Relaxed structures from a DFT study of a free-standing (101) film of 8 cation layers cut from polar orthorhombic (Pca21) Hf0.5Zr0.5O2; polar axis c, Hf and Zr in alternate planes, at -1.5% biaxial strain, bare, faces named by its polarization as cut

They can include metastable forms, forms that only their symmetry keeps from distorting, and reference structures, such as a clean host or a free molecule. Many lattices were held, and may come from another functional. Learned potentials proposed many of the starting structures, and made any amorphous part.

A bulk crystal (Hf0.5Zr0.5O2), relaxed in r2SCAN+rVV10 with the lattice of the film's plane held:
{"group": "Pc", "cell": {"a": 5.054, "b": 4.963, "c": 5.247, "beta": 91.42}, "sites": [["Hf", "2a", 0.7561, 0.2687, 0.0347], ["O", "2a", 0.005, 0.456, 0.7368], ["O", "2a", 0.3883, 0.0788, 0.1264], ["O", "2a", 0.5086, 0.4578, 0.7641], ["O", "2a", 0.8867, 0.0722, 0.3692], ["Zr", "2a", 0.2571, 0.2689, 0.4687]]}

A film (8 Hf, 32 O and 8 Zr atoms), relaxed in r2SCAN+rVV10:
48
Lattice="4.9631 0 0 0 7.1946 0 0 0 29.4" pbc="T T F"
O 1.93 5.95 6.993
O 4.563 3.177 7.84
Zr 1.281 4.201 7.825
O 2.109 2.074 7.911
Hf 1.299 0.225 8.198
O 0.077 5.77 8.635
Zr 3.583 2.36 9.426
O 2.422 4.286 9.441
O 2.533 0.035 9.734
O 0.088 0.967 9.739
Hf 3.803 5.619 10.181
O 4.715 3.811 10.603
O 2.382 2.271 11.177
Zr 1.383 0.446 11.606
O 4.786 6.31 11.805
O 2.358 5.461 11.852
Hf 1.208 3.717 12.002
O 0.248 1.901 12.559
O 2.574 0.432 13.242
Zr 3.604 5.689 13.574
O 2.593 3.508 13.735
O 0.175 4.332 13.708
Hf 3.817 1.856 14.024
O 4.749 0 14.521
O 2.413 5.669 15.205
Zr 1.385 3.774 15.51
O 2.395 1.626 15.714
O 4.794 2.473 15.713
Hf 1.204 7.137 15.946
O 0.248 5.297 16.506
O 2.561 3.716 17.172
Zr 3.61 1.878 17.532
O 0.245 0.625 17.617
O 2.643 6.926 17.63
Hf 3.768 5.157 17.927
O 4.754 3.407 18.508
Zr 1.342 7.073 19.347
O 2.582 1.746 19.353
O 2.262 5.008 19.535
O 4.581 6.004 19.622
Hf 1.211 3.306 20.078
O 0.226 1.469 20.333
O 2.202 7.039 21.122
Hf 3.534 1.322 21.372
Zr 3.608 5.322 21.401
O 0.216 4.155 21.517
O 2.703 3.159 21.617
O 4.246 6.908 22.407

A film (8 Hf, 32 O and 8 Zr atoms), relaxed in r2SCAN+rVV10:
48
Lattice="4.9631 0 0 0 7.1946 0 0 0 28.5" pbc="T T F"
O 1.999 5.742 7.003
O 4.573 2.789 7.409
O 2.042 1.958 7.82
Zr 1.095 4.057 7.821
Hf 1.191 0.087 7.93
O 4.756 5.685 8.034
Zr 3.619 2.244 9.103
O 2.48 4.192 9.361
O 4.798 0.588 9.457
O 2.297 7.043 9.573
O 0.02 3.767 9.829
Hf 3.858 5.712 9.803
O 2.574 2.163 10.956
O 0.198 5.905 11.343
Hf 1.402 3.769 11.378
Zr 1.471 0.371 11.507
O 2.688 5.412 11.653
O 0.285 1.967 11.869
O 2.877 0.419 12.964
O 0.359 4.075 13.198
Zr 3.972 5.627 13.255
O 2.819 3.551 13.417
Hf 4.084 1.961 13.505
O 0.337 0.042 13.616
O 2.784 5.78 14.947
Zr 1.591 3.769 15.037
O 0.27 2.211 15.182
O 2.772 1.671 15.345
Hf 1.423 0.129 15.355
O 0.326 5.349 15.493
O 2.717 3.846 16.712
O 0.053 0.292 16.873
Hf 3.922 5.443 16.972
Zr 3.852 2.053 17.17
O 2.5 6.952 17.222
O 0.054 3.67 17.602
O 2.442 1.999 18.738
Zr 1.245 7.171 18.805
O 4.525 5.958 18.934
O 4.885 1.589 19.167
O 2.057 5.171 19.271
Hf 1.057 3.439 19.485
O 2.178 0.127 20.552
Hf 3.479 1.714 20.684
O 4.421 3.758 20.699
Zr 3.549 5.661 20.672
O 2.004 2.942 21.179
O 4.412 0.029 21.497
